Relaxed structures from a DFT study of Ge on Ga's site next to a vacancy of Ga in GaN (P63mc)

They can include metastable forms and reference structures, such as a clean host or a free molecule. Learned potentials proposed many of the starting structures, and made any amorphous part.

A periodic cell (Ga148GeN150, net moment 2 μB), relaxed in DD-r2SCAN (18.4% exact exchange):
299
Lattice="15.8551 0 0 -7.9275 13.7309 0 0 0 15.4707" pbc="T T T"
Ga 3.188 1.846 0.006
Ga 9.481 1.878 0.013
Ga 1.59 4.571 0.003
Ga 4.758 4.584 -0.001
Ga -0.002 7.32 0
Ga 7.932 10.059 -0.001
Ga -3.168 12.815 -0.001
Ga 3.193 12.774 0.017
N 0.013 1.83 1.868
N 3.177 1.836 1.946
N 6.337 1.834 1.943
N 9.5 1.84 1.947
N -1.578 4.583 1.942
N 1.586 4.575 1.943
N 4.755 4.579 1.944
N 7.922 4.581 1.945
N 11.083 4.592 1.947
N -3.171 7.324 1.94
N 0.005 7.326 1.945
N 3.17 7.322 1.943
N 6.338 7.324 1.944
N 9.506 7.329 1.946
N -4.756 10.071 1.942
N -1.584 10.07 1.943
N 1.586 10.067 1.944
N 4.757 10.069 1.943
N 7.928 10.064 1.946
N -6.341 12.816 1.94
N -3.17 12.817 1.944
N 0.001 12.818 1.944
N 3.172 12.805 1.948
N 6.349 12.801 1.943
N 12.678 1.834 2.19
Ga 1.607 0.908 2.569
Ga 4.761 0.914 2.581
Ga 7.917 0.916 2.579
Ga 11.048 0.892 2.577
Ga 14.298 0.883 2.553
Ga -0.004 3.676 2.568
Ga 3.175 3.666 2.583
Ga 6.341 3.666 2.579
Ga 9.511 3.675 2.583
Ga 12.675 3.718 2.56
Ga -1.583 6.415 2.571
Ga 1.585 6.411 2.578
Ga 4.756 6.41 2.579
Ga 7.925 6.412 2.578
Ga 11.092 6.418 2.573
Ga -3.17 9.152 2.573
Ga 0 9.154 2.579
Ga 3.172 9.153 2.577
Ga 6.342 9.152 2.579
Ga 9.514 9.154 2.579
Ga -4.752 11.897 2.576
Ga -1.585 11.899 2.577
Ga 1.579 11.892 2.58
Ga 4.762 11.895 2.583
Ga 7.933 11.888 2.577
N 1.582 0.918 4.507
N 4.755 0.915 4.524
N 7.924 0.916 4.523
N 11.089 0.911 4.524
N 14.283 0.915 4.504
N 0.001 3.654 4.507
N 3.171 3.662 4.523
N 6.339 3.662 4.523
N 9.51 3.664 4.526
N 12.682 3.672 4.518
N -1.584 6.409 4.518
N 1.585 6.406 4.522
N 4.755 6.408 4.524
N 7.926 6.41 4.524
N 11.097 6.413 4.521
N -3.171 9.155 4.52
N 0 9.154 4.523
N 3.171 9.154 4.522
N 6.342 9.155 4.524
N 9.514 9.156 4.524
N -4.756 11.902 4.521
N -1.586 11.901 4.522
N 1.585 11.899 4.523
N 4.757 11.901 4.525
N 7.93 11.899 4.521
Ga 12.685 1.835 5.137
Ga 0.002 1.832 5.158
Ga 3.171 1.832 5.155
Ga 6.34 1.833 5.159
Ga 9.508 1.835 5.16
Ga -1.585 4.579 5.15
Ga 1.584 4.576 5.154
Ga 4.756 4.579 5.159
Ga 7.925 4.58 5.158
Ga 11.096 4.583 5.155
Ga -3.171 7.324 5.154
Ga -0.001 7.323 5.156
Ga 3.17 7.323 5.158
Ga 6.341 7.324 5.158
Ga 9.513 7.325 5.157
Ga -4.756 10.069 5.157
Ga -1.586 10.069 5.157
Ga 1.585 10.068 5.158
Ga 4.756 10.068 5.158
Ga 7.928 10.068 5.159
Ga -6.342 12.815 5.154
Ga -3.171 12.815 5.158
Ga -0.001 12.816 5.157
Ga 3.17 12.812 5.16
Ga 6.345 12.814 5.153
N 0.001 1.831 7.097
N 3.169 1.83 7.099
N 6.34 1.831 7.102
N 9.512 1.831 7.101
N 12.685 1.83 7.085
N -1.584 4.576 7.094
N 1.583 4.576 7.098
N 4.754 4.577 7.103
N 7.925 4.578 7.1
N 11.098 4.578 7.098
N -3.171 7.323 7.099
N -0.001 7.322 7.101
N 3.169 7.323 7.102
N 6.34 7.324 7.102
N 9.512 7.324 7.101
N -4.756 10.07 7.102
N -1.586 10.069 7.101
N 1.585 10.069 7.101
N 4.756 10.069 7.101
N 7.927 10.071 7.102
N -6.342 12.817 7.097
N -3.172 12.816 7.102
N -0.001 12.815 7.1
N 3.171 12.815 7.102
N 6.343 12.817 7.095
Ga 1.585 0.915 7.736
Ga 4.755 0.916 7.736
Ga 7.926 0.915 7.735
Ga 11.101 0.918 7.731
Ga 14.267 0.916 7.731
Ga -0.002 3.663 7.735
Ga 3.168 3.662 7.736
Ga 6.341 3.663 7.736
Ga 9.513 3.665 7.733
Ga 12.684 3.66 7.729
Ga -1.587 6.406 7.735
Ga 1.584 6.407 7.736
Ga 4.755 6.409 7.736
Ga 7.927 6.409 7.736
Ga 11.099 6.408 7.736
Ga -3.171 9.152 7.737
Ga -0.001 9.153 7.736
Ga 3.17 9.154 7.736
Ga 6.342 9.155 7.736
Ga 9.513 9.154 7.736
Ga -4.758 11.9 7.737
Ga -1.586 11.899 7.736
Ga 1.584 11.9 7.734
Ga 4.758 11.9 7.733
Ga 7.927 11.902 7.736
N 1.585 0.914 9.679
N 4.754 0.916 9.681
N 7.925 0.914 9.677
N 11.101 0.917 9.676
N 14.269 0.915 9.671
N -0.002 3.661 9.676
N 3.168 3.661 9.682
N 6.34 3.662 9.68
N 9.511 3.664 9.673
N 12.684 3.659 9.671
N -1.587 6.404 9.679
N 1.584 6.406 9.681
N 4.755 6.408 9.68
N 7.927 6.409 9.679
N 11.099 6.407 9.677
N -3.171 9.152 9.681
N -0.001 9.152 9.68
N 3.171 9.154 9.68
N 6.342 9.155 9.679
N 9.513 9.154 9.68
N -4.758 11.901 9.682
N -1.586 11.9 9.681
N 1.584 11.899 9.677
N 4.759 11.9 9.675
N 7.927 11.902 9.68
Ga -0.004 1.83 10.307
Ga 3.169 1.83 10.315
Ga 6.342 1.832 10.313
Ga 9.511 1.835 10.303
Ga 12.689 1.834 10.319
Ga -1.591 4.573 10.32
Ga 1.581 4.575 10.315
Ga 4.756 4.578 10.313
Ga 7.928 4.578 10.313
Ga 11.101 4.574 10.317
Ga -3.172 7.319 10.318
Ga -0.004 7.32 10.315
Ga 3.169 7.323 10.314
Ga 6.342 7.324 10.313
Ga 9.515 7.321 10.315
Ga -4.757 10.067 10.315
Ga -1.586 10.067 10.314
Ga 1.584 10.068 10.314
Ga 4.757 10.071 10.313
Ga 7.928 10.07 10.314
Ga -6.344 12.816 10.318
Ga -3.171 12.815 10.313
Ga 0 12.816 10.314
Ga 3.172 12.814 10.304
Ga 6.341 12.82 10.319
N 0.001 1.832 12.244
N 9.509 1.836 12.244
N 11.095 4.573 12.248
N 3.172 12.811 12.245
N 3.168 1.829 12.264
N 6.34 1.832 12.258
N 12.693 1.828 12.26
N -1.584 4.567 12.259
N 1.582 4.573 12.265
N 4.754 4.577 12.258
N 7.923 4.579 12.256
N -3.17 7.318 12.261
N -0.003 7.32 12.258
N 3.168 7.322 12.259
N 6.34 7.324 12.257
N 9.513 7.323 12.256
N -4.756 10.07 12.26
N -1.586 10.069 12.259
N 1.585 10.069 12.258
N 4.756 10.07 12.258
N 7.928 10.07 12.257
N -6.343 12.821 12.268
N -3.17 12.815 12.259
N 0.002 12.817 12.26
N 6.341 12.82 12.258
Ga 11.113 0.927 12.846
Ga 1.574 0.922 12.881
Ga 4.758 0.914 12.889
Ga 7.932 0.92 12.888
Ga 14.268 0.924 12.937
Ga -0.009 3.651 12.874
Ga 3.171 3.663 12.89
Ga 6.342 3.664 12.89
Ga 9.516 3.667 12.888
Ga -1.588 6.393 12.901
Ga 1.581 6.407 12.89
Ga 4.756 6.409 12.89
Ga 7.928 6.41 12.89
Ga 11.098 6.396 12.9
Ga -3.171 9.147 12.893
Ga -0.001 9.15 12.89
Ga 3.171 9.155 12.89
Ga 6.343 9.155 12.889
Ga 9.513 9.152 12.892
Ga -4.756 11.899 12.891
Ga -1.583 11.899 12.891
Ga 1.59 11.902 12.888
Ga 4.76 11.905 12.885
Ga 7.921 11.901 12.898
Ga 12.676 3.648 12.961
N 10.884 0.797 14.755
N 4.75 0.915 14.836
N 7.916 0.92 14.836
N 14.446 0.861 14.823
N 3.174 3.665 14.837
N 6.337 3.665 14.837
N 9.497 3.678 14.833
N 12.66 3.747 14.826
N -1.565 6.402 14.843
N 1.581 6.394 14.837
N 4.753 6.41 14.835
N 7.92 6.415 14.836
N 11.08 6.428 14.839
N -3.168 9.153 14.837
N 0.003 9.153 14.836
N 3.173 9.152 14.837
N 6.342 9.152 14.835
N 9.515 9.155 14.835
N -4.757 11.91 14.837
N -1.582 11.901 14.837
N 1.588 11.893 14.837
N 4.774 11.903 14.835
N 7.941 11.873 14.84
N 1.57 0.954 14.862
N 0.006 3.589 14.856
Ge -0.025 1.805 15.444
Ga 6.335 1.837 15.468
Ga -1.645 4.536 15.461
Ga 7.923 4.589 15.469
Ga 11.119 4.565 15.458
Ga -3.171 7.308 15.459
Ga 3.168 7.32 15.468
Ga 6.339 7.325 15.469
Ga 9.511 7.327 15.469
Ga -4.756 10.067 15.466
Ga -1.584 10.067 15.468
Ga 1.585 10.062 15.469
Ga 4.764 10.068 15.467
Ga -6.351 12.804 15.466
Ga 0.004 12.819 15.468
Ga 6.36 12.831 15.464

A periodic cell (Ga148GeN150, charge -1, net moment 1 μB), relaxed in DD-r2SCAN (18.4% exact exchange):
299
Lattice="15.8551 0 0 -7.9275 13.7309 0 0 0 15.4707" pbc="T T T"
Ge 0.004 1.834 0.046
Ga 3.169 1.836 0.019
Ga 6.343 1.829 0.002
Ga 9.532 1.824 0.013
Ga -1.604 4.571 0.007
Ga 1.589 4.573 0.019
Ga 4.758 4.578 0.004
Ga 7.933 4.574 0.004
Ga 11.106 4.57 0.014
Ga -3.171 7.32 0.001
Ga 0 7.324 0.004
Ga 3.169 7.326 0.002
Ga 6.342 7.33 0.004
Ga 9.515 7.325 0.002
Ga -4.76 10.071 0.001
Ga -1.585 10.07 0
Ga 1.588 10.073 0.003
Ga 4.76 10.09 0.013
Ga 7.925 10.08 0.014
Ga -6.357 12.803 0.007
Ga -3.171 12.816 0.004
Ga 0.004 12.817 0.003
Ga 3.18 12.821 0.008
Ga 12.693 1.835 0.085
Ga 6.35 12.822 0.085
N 0.171 1.93 1.819
N 3.199 1.823 1.949
N 6.34 1.829 1.943
N 9.483 1.823 1.949
N 12.565 1.904 1.927
N -1.587 4.589 1.939
N 1.593 4.606 1.949
N 4.756 4.577 1.946
N 7.926 4.577 1.946
N 11.087 4.61 1.949
N -3.169 7.329 1.944
N -0.003 7.329 1.946
N 3.168 7.323 1.943
N 6.341 7.322 1.946
N 9.514 7.324 1.944
N 4.735 10.048 1.949
N 7.95 10.044 1.949
N -4.751 10.069 1.944
N -1.586 10.069 1.944
N 1.578 10.068 1.946
N 6.346 12.677 1.927
N -6.333 12.809 1.939
N -3.167 12.811 1.946
N -0.006 12.811 1.946
N 3.16 12.809 1.945
Ga 1.563 0.915 2.55
Ga -0.012 3.643 2.55
Ga 4.764 0.912 2.579
Ga 7.925 0.913 2.576
Ga 11.136 0.926 2.561
Ga 12.683 3.628 2.564
Ga 3.162 3.657 2.57
Ga 6.343 3.66 2.574
Ga 9.525 3.653 2.567
Ga -1.587 6.405 2.576
Ga 1.585 6.417 2.579
Ga 4.755 6.41 2.574
Ga 7.928 6.409 2.574
Ga 11.096 6.413 2.577
Ga -3.17 9.155 2.577
Ga -0.002 9.157 2.578
Ga 3.168 9.153 2.576
Ga 6.34 9.169 2.567
Ga 9.516 9.15 2.577
Ga -4.76 11.901 2.576
Ga -1.584 11.898 2.578
Ga 1.592 11.904 2.576
Ga 4.784 11.928 2.561
Ga 7.897 11.916 2.564
N 1.589 0.915 4.503
N 4.758 0.912 4.526
N 7.917 0.912 4.526
N 11.078 0.909 4.524
N 0.001 3.666 4.503
N 3.169 3.661 4.52
N 6.339 3.66 4.523
N 9.51 3.662 4.521
N 12.677 3.679 4.525
N -1.586 6.409 4.523
N 1.583 6.412 4.526
N 4.754 6.407 4.523
N 7.927 6.408 4.523
N 11.097 6.416 4.526
N 3.162 9.147 4.526
N 9.519 9.149 4.526
N -3.171 9.155 4.524
N -0.004 9.154 4.525
N 6.341 9.152 4.521
N -4.756 11.9 4.523
N -1.588 11.898 4.525
N 1.58 11.897 4.525
N 4.741 11.886 4.524
N 7.939 11.886 4.525
N 14.264 0.913 4.783
Ga 3.172 1.828 5.143
Ga 9.504 1.829 5.147
Ga 0.038 1.853 5.139
Ga 12.633 1.856 5.127
Ga -1.589 4.573 5.145
Ga 1.583 4.58 5.143
Ga 11.094 4.584 5.149
Ga 4.75 10.064 5.147
Ga 7.931 10.063 5.149
Ga -6.347 12.815 5.145
Ga 3.17 12.815 5.149
Ga 6.338 12.759 5.127
Ga 6.34 1.83 5.156
Ga 4.755 4.576 5.151
Ga 7.928 4.576 5.15
Ga -3.172 7.323 5.155
Ga -0.003 7.324 5.155
Ga 3.169 7.322 5.156
Ga 6.341 7.324 5.15
Ga 9.512 7.323 5.156
Ga -4.757 10.069 5.155
Ga -1.587 10.069 5.157
Ga 1.583 10.07 5.155
Ga -3.172 12.813 5.155
Ga -0.001 12.814 5.155
N 0.008 1.836 7.098
N 3.171 1.83 7.094
N 6.34 1.831 7.103
N 9.507 1.832 7.099
N 12.673 1.836 7.095
N -1.585 4.578 7.097
N 1.585 4.578 7.094
N 4.755 4.576 7.1
N 7.925 4.577 7.099
N 11.094 4.58 7.1
N -3.172 7.324 7.102
N -0.001 7.324 7.103
N 3.17 7.321 7.103
N 6.34 7.321 7.099
N 9.511 7.322 7.103
N -4.757 10.069 7.102
N -1.587 10.069 7.103
N 1.583 10.068 7.103
N 4.754 10.064 7.099
N 7.928 10.065 7.1
N -6.342 12.816 7.097
N -3.172 12.815 7.103
N -0.003 12.815 7.103
N 3.168 12.814 7.102
N 6.341 12.804 7.095
Ga 1.587 0.914 7.729
Ga 4.755 0.916 7.732
Ga 7.926 0.916 7.733
Ga 11.094 0.915 7.728
Ga 14.264 0.913 7.708
Ga -0.001 3.665 7.729
Ga 3.169 3.661 7.728
Ga 6.341 3.662 7.733
Ga 9.511 3.661 7.731
Ga 12.681 3.663 7.727
Ga -1.587 6.407 7.731
Ga 1.585 6.407 7.732
Ga 4.756 6.407 7.733
Ga 7.925 6.407 7.733
Ga 11.097 6.407 7.733
Ga -3.172 9.154 7.735
Ga -0.001 9.154 7.735
Ga 3.17 9.153 7.733
Ga 6.34 9.153 7.731
Ga 9.511 9.153 7.733
Ga -4.759 11.9 7.731
Ga -1.586 11.9 7.735
Ga 1.585 11.9 7.732
Ga 4.754 11.897 7.728
Ga 7.927 11.898 7.727
N 1.587 0.915 9.675
N 4.755 0.916 9.679
N 7.927 0.916 9.68
N 11.098 0.916 9.676
N 14.268 0.915 9.661
N 0 3.664 9.675
N 3.17 3.661 9.677
N 6.341 3.662 9.68
N 9.511 3.662 9.677
N 12.684 3.662 9.676
N -1.586 6.408 9.678
N 1.585 6.407 9.679
N 4.756 6.407 9.68
N 7.926 6.407 9.68
N 11.098 6.408 9.679
N -3.172 9.154 9.68
N -0.001 9.154 9.68
N 3.17 9.154 9.68
N 6.341 9.153 9.677
N 9.513 9.154 9.679
N -4.757 11.9 9.678
N -1.586 11.9 9.68
N 1.584 11.9 9.678
N 4.756 11.9 9.676
N 7.927 11.9 9.676
Ga -0.005 1.829 10.294
Ga 3.17 1.831 10.311
Ga 6.342 1.831 10.314
Ga 9.514 1.831 10.313
Ga 12.686 1.829 10.308
Ga -1.588 4.577 10.309
Ga 1.585 4.577 10.311
Ga 4.756 4.577 10.313
Ga 7.928 4.577 10.315
Ga 11.098 4.576 10.312
Ga -3.172 7.323 10.313
Ga -0.001 7.323 10.312
Ga 3.171 7.324 10.314
Ga 6.342 7.325 10.315
Ga 9.512 7.323 10.314
Ga -4.758 10.069 10.313
Ga -1.586 10.07 10.314
Ga 1.586 10.071 10.314
Ga 4.757 10.071 10.313
Ga 7.926 10.07 10.312
Ga -6.344 12.814 10.309
Ga -3.172 12.815 10.312
Ga 0.001 12.816 10.314
Ga 3.171 12.816 10.31
Ga 6.341 12.819 10.308
N 0 1.831 12.239
N 3.171 12.816 12.249
N 3.168 1.83 12.259
N 6.341 1.83 12.258
N 9.516 1.831 12.255
N 12.693 1.828 12.253
N -1.583 4.576 12.254
N 1.583 4.575 12.259
N 4.755 4.576 12.259
N 7.928 4.577 12.259
N 11.099 4.576 12.254
N -3.171 7.323 12.257
N 0 7.324 12.256
N 3.17 7.324 12.258
N 6.342 7.325 12.259
N 9.513 7.324 12.258
N -4.757 10.071 12.257
N -1.586 10.07 12.258
N 1.586 10.07 12.257
N 4.758 10.073 12.255
N 7.926 10.071 12.254
N -6.342 12.818 12.254
N -3.171 12.816 12.256
N 0 12.816 12.257
N 6.343 12.825 12.253
Ga 1.577 0.917 12.872
Ga 4.756 0.915 12.892
Ga 7.932 0.916 12.895
Ga 11.105 0.915 12.897
Ga 14.276 0.92 12.896
Ga -0.003 3.654 12.872
Ga 3.17 3.662 12.895
Ga 6.343 3.662 12.894
Ga 9.516 3.659 12.898
Ga 12.683 3.657 12.896
Ga -1.585 6.407 12.891
Ga 1.584 6.409 12.892
Ga 4.757 6.409 12.894
Ga 7.928 6.408 12.896
Ga 11.098 6.405 12.895
Ga -3.172 9.154 12.893
Ga 0.002 9.155 12.893
Ga 3.174 9.158 12.895
Ga 6.341 9.159 12.898
Ga 9.51 9.156 12.895
Ga -4.758 11.902 12.891
Ga -1.584 11.901 12.893
Ga 1.59 11.903 12.894
Ga 4.759 11.907 12.897
Ga 7.922 11.902 12.896
N 1.536 0.941 14.833
N 4.744 0.916 14.835
N 7.93 0.916 14.835
N 11.116 0.912 14.825
N -0.003 3.606 14.833
N 3.167 3.66 14.838
N 6.341 3.661 14.837
N 9.517 3.659 14.838
N 12.689 3.663 14.823
N -1.579 6.4 14.834
N 1.579 6.397 14.835
N 4.755 6.408 14.837
N 7.927 6.408 14.838
N 11.1 6.407 14.835
N -3.171 9.155 14.835
N 0 9.153 14.836
N 3.172 9.156 14.835
N 6.341 9.159 14.838
N 9.513 9.156 14.835
N -4.76 11.91 14.834
N -1.587 11.902 14.836
N 1.586 11.901 14.835
N 4.762 11.918 14.825
N 7.931 11.904 14.823
N 14.337 0.955 14.852

A periodic cell (Ga148GeN150, charge -2), relaxed in DD-r2SCAN (18.4% exact exchange):
299
Lattice="15.8551 0 0 -7.9275 13.7309 0 0 0 15.4707" pbc="T T T"
Ge 0.003 1.833 0.033
Ga 3.163 1.834 0.022
Ga 6.342 1.828 0.005
Ga 9.536 1.822 0.016
Ga -1.605 4.568 0.005
Ga 1.584 4.569 0.022
Ga 4.756 4.577 0.007
Ga 7.934 4.573 0.006
Ga 11.11 4.567 0.016
Ga -3.172 7.319 0.003
Ga -0.001 7.322 0.006
Ga 3.168 7.326 0.005
Ga 6.341 7.331 0.006
Ga 9.515 7.325 0.005
Ga -4.761 10.072 0.003
Ga -1.585 10.07 0.002
Ga 1.588 10.073 0.004
Ga 4.76 10.094 0.016
Ga 7.924 10.085 0.016
Ga -6.36 12.804 0.005
Ga -3.173 12.816 0.006
Ga 0.004 12.817 0.004
Ga 3.182 12.822 0.004
Ga 12.687 1.837 0.062
Ga 6.349 12.816 0.062
N 0.188 1.94 1.796
N 3.197 1.822 1.95
N 6.338 1.828 1.945
N 9.479 1.822 1.948
N 12.532 1.923 1.885
N -1.587 4.587 1.935
N 1.59 4.605 1.95
N 4.754 4.576 1.947
N 7.925 4.577 1.947
N 11.087 4.612 1.949
N -3.169 7.329 1.945
N -0.003 7.329 1.947
N 3.166 7.322 1.945
N 6.34 7.322 1.947
N 9.514 7.324 1.946
N 4.731 10.046 1.948
N 7.952 10.043 1.949
N -4.751 10.069 1.945
N -1.586 10.069 1.945
N 1.577 10.068 1.946
N 6.345 12.638 1.885
N -6.335 12.81 1.935
N -3.168 12.811 1.947
N -0.006 12.81 1.946
N 3.16 12.81 1.939
Ga 1.55 0.915 2.56
Ga 4.759 0.913 2.582
Ga 7.926 0.914 2.579
Ga 11.146 0.927 2.567
Ga -0.019 3.632 2.56
Ga 12.686 3.617 2.571
Ga 3.158 3.654 2.573
Ga 6.342 3.659 2.576
Ga 9.529 3.65 2.567
Ga -1.588 6.399 2.578
Ga 1.584 6.412 2.582
Ga 4.754 6.41 2.576
Ga 7.928 6.409 2.575
Ga 11.096 6.411 2.581
Ga -3.171 9.155 2.579
Ga -0.001 9.156 2.58
Ga 3.169 9.154 2.579
Ga 6.34 9.174 2.567
Ga 9.514 9.151 2.581
Ga -4.766 11.904 2.578
Ga -1.585 11.899 2.58
Ga 1.596 11.907 2.577
Ga 4.79 11.936 2.567
Ga 7.89 11.925 2.571
N 1.588 0.918 4.506
N 4.758 0.914 4.528
N 7.919 0.914 4.528
N 11.085 0.913 4.523
N 0.003 3.663 4.506
N 3.171 3.662 4.521
N 6.34 3.661 4.524
N 9.51 3.662 4.521
N 12.678 3.674 4.524
N -1.586 6.408 4.524
N 1.584 6.411 4.528
N 4.754 6.407 4.524
N 7.926 6.408 4.524
N 11.096 6.414 4.528
N 3.165 9.148 4.528
N 9.517 9.15 4.528
N -3.171 9.155 4.525
N -0.003 9.154 4.526
N 6.341 9.152 4.521
N -4.757 11.9 4.524
N -1.588 11.898 4.526
N 1.581 11.898 4.526
N 4.747 11.89 4.523
N 7.935 11.889 4.524
N 14.271 0.917 4.73
Ga -0.035 1.811 5.125
Ga 3.159 1.826 5.144
Ga 9.521 1.826 5.146
Ga 12.713 1.812 5.11
Ga -1.588 4.56 5.142
Ga 1.575 4.57 5.144
Ga 7.93 4.575 5.15
Ga 11.104 4.572 5.147
Ga 6.341 7.328 5.15
Ga 4.756 10.079 5.146
Ga 7.925 10.077 5.147
Ga -6.358 12.823 5.142
Ga 3.182 12.823 5.145
Ga 6.34 12.851 5.11
Ga 6.341 1.83 5.157
Ga 4.753 4.575 5.152
Ga -3.171 7.32 5.154
Ga -0.003 7.321 5.155
Ga 3.169 7.323 5.157
Ga 9.513 7.323 5.156
Ga -4.76 10.071 5.154
Ga -1.587 10.069 5.156
Ga 1.586 10.072 5.154
Ga -3.175 12.815 5.155
Ga 0.002 12.816 5.154
N 0.03 1.849 7.118
N 3.177 1.831 7.096
N 6.34 1.832 7.104
N 9.502 1.832 7.1
N 12.653 1.848 7.113
N -1.585 4.579 7.098
N 1.589 4.583 7.096
N 4.756 4.577 7.101
N 7.924 4.578 7.1
N 11.092 4.584 7.101
N -3.172 7.325 7.103
N -0.001 7.325 7.103
N 3.171 7.322 7.104
N 6.341 7.321 7.1
N 9.511 7.322 7.104
N -4.756 10.069 7.103
N -1.587 10.069 7.104
N 1.583 10.068 7.103
N 4.752 10.06 7.1
N 7.93 10.061 7.101
N -6.34 12.816 7.098
N -3.171 12.815 7.103
N -0.003 12.815 7.103
N 3.167 12.814 7.102
N 6.341 12.781 7.113
Ga 14.266 0.914 7.642
Ga 1.585 0.919 7.727
Ga 4.755 0.917 7.73
Ga 7.928 0.916 7.731
Ga 11.099 0.92 7.725
Ga 0.002 3.66 7.727
Ga 3.168 3.66 7.726
Ga 6.341 3.662 7.732
Ga 9.513 3.66 7.727
Ga 12.68 3.657 7.724
Ga -1.587 6.403 7.728
Ga 1.585 6.407 7.73
Ga 4.756 6.408 7.732
Ga 7.926 6.407 7.732
Ga 11.097 6.407 7.731
Ga -3.173 9.154 7.734
Ga 0 9.154 7.734
Ga 3.171 9.154 7.731
Ga 6.341 9.156 7.727
Ga 9.511 9.154 7.731
Ga -4.762 11.902 7.728
Ga -1.586 11.901 7.734
Ga 1.589 11.902 7.729
Ga 4.76 11.899 7.725
Ga 7.921 11.899 7.724
N 14.268 0.915 9.64
N 1.593 0.913 9.679
N 4.757 0.916 9.68
N 7.925 0.915 9.679
N 11.092 0.914 9.678
N 0.001 3.671 9.679
N 3.171 3.662 9.678
N 6.341 3.662 9.681
N 9.51 3.663 9.676
N 12.683 3.669 9.679
N -1.586 6.412 9.677
N 1.586 6.409 9.68
N 4.756 6.407 9.681
N 7.926 6.407 9.68
N 11.097 6.41 9.679
N -3.171 9.154 9.681
N -0.001 9.154 9.681
N 3.169 9.152 9.679
N 6.341 9.152 9.676
N 9.514 9.152 9.679
N -4.754 11.898 9.677
N -1.586 11.9 9.681
N 1.581 11.898 9.676
N 4.752 11.896 9.678
N 7.933 11.896 9.679
Ga -0.01 1.826 10.275
Ga 3.17 1.831 10.31
Ga 6.343 1.83 10.313
Ga 9.515 1.831 10.31
Ga 12.692 1.825 10.287
Ga -1.588 4.578 10.305
Ga 1.584 4.577 10.31
Ga 4.756 4.577 10.313
Ga 7.929 4.576 10.314
Ga 11.098 4.576 10.309
Ga -3.172 7.322 10.312
Ga -0.001 7.323 10.311
Ga 3.17 7.325 10.313
Ga 6.342 7.325 10.314
Ga 9.512 7.323 10.313
Ga -4.758 10.069 10.312
Ga -1.586 10.07 10.314
Ga 1.586 10.071 10.312
Ga 4.757 10.072 10.31
Ga 7.926 10.07 10.309
Ga -6.343 12.814 10.305
Ga -3.172 12.815 10.311
Ga 0.001 12.816 10.312
Ga 3.17 12.816 10.304
Ga 6.341 12.825 10.287
N 0.001 1.832 12.227
N 12.691 1.829 12.241
N -1.583 4.58 12.25
N -6.339 12.817 12.25
N 3.167 12.814 12.243
N 6.343 12.823 12.241
N 3.17 1.832 12.259
N 6.341 1.83 12.259
N 9.512 1.833 12.253
N 1.585 4.577 12.259
N 4.755 4.576 12.26
N 7.927 4.577 12.26
N 11.096 4.578 12.251
N -3.171 7.323 12.257
N 0 7.324 12.256
N 3.17 7.323 12.259
N 6.341 7.324 12.26
N 9.513 7.323 12.258
N -4.757 10.07 12.257
N -1.586 10.07 12.259
N 1.585 10.069 12.257
N 4.757 10.068 12.253
N 7.926 10.067 12.251
N -3.171 12.816 12.256
N -0.001 12.816 12.257
Ga 1.575 0.917 12.863
Ga 4.755 0.915 12.894
Ga 7.932 0.917 12.896
Ga 11.105 0.914 12.885
Ga 14.276 0.92 12.881
Ga -0.004 3.653 12.863
Ga 3.17 3.661 12.897
Ga 6.343 3.661 12.896
Ga 9.517 3.659 12.898
Ga 12.683 3.657 12.884
Ga -1.586 6.406 12.891
Ga 1.584 6.408 12.894
Ga 4.756 6.409 12.896
Ga 7.927 6.408 12.897
Ga 11.098 6.404 12.896
Ga -3.173 9.154 12.893
Ga 0.002 9.155 12.894
Ga 3.174 9.158 12.896
Ga 6.341 9.159 12.898
Ga 9.509 9.156 12.896
Ga -4.759 11.902 12.891
Ga -1.584 11.902 12.894
Ga 1.59 11.903 12.894
Ga 4.758 11.907 12.885
Ga 7.923 11.902 12.884
N 1.537 0.939 14.822
N 4.743 0.916 14.836
N 7.928 0.916 14.836
N 11.11 0.909 14.809
N 14.337 0.955 14.836
N -0.004 3.608 14.822
N 3.166 3.659 14.839
N 6.34 3.661 14.838
N 9.517 3.658 14.838
N 12.688 3.669 14.808
N -1.579 6.401 14.833
N 1.579 6.396 14.836
N 4.754 6.408 14.838
N 7.926 6.408 14.839
N 11.099 6.407 14.835
N -3.171 9.154 14.836
N 0 9.153 14.837
N 3.171 9.155 14.836
N 6.341 9.16 14.838
N 9.512 9.156 14.835
N -4.76 11.91 14.833
N -1.587 11.901 14.837
N 1.584 11.9 14.834
N 4.756 11.914 14.809
N 7.936 11.901 14.808
